Relaxed surfaces of Ba2SnO4 (I4/mmm)

Miller indices refer to the conventional cell with roughly a = 4.1 Å, c = 13.3 Å. A slab's termination, or an adsorbate's site, needn't be the most stable one. Unless it was free, the lattice is the bulk crystal's, which may come from another functional.

A (001) slab (6 Ba, 12 O and 3 Sn atoms), relaxed in r2SCAN with the first 7 atoms held:
21
Lattice="4.1583 0 0 0 4.1583 0 0 0 33.2489" pbc="T T F"
O 2.079 2.079 14.558
Ba 0 0 14.679
O 2.079 0 16.624
O 0 2.079 16.624
Sn 2.079 2.079 16.624
Ba 0 0 18.57
O 2.079 2.079 18.691
O 0 0 7.921
Ba 2.079 2.079 8.033
Sn 0 0 9.961
O 2.079 0 9.963
O 0 2.079 9.963
Ba 2.079 2.079 11.918
O 0 0 12.033
O 0 0 21.216
Ba 2.079 2.079 21.331
Sn 0 0 23.288
O 2.079 0 23.286
O 0 2.079 23.286
Ba 2.079 2.079 25.216
O 0 0 25.328
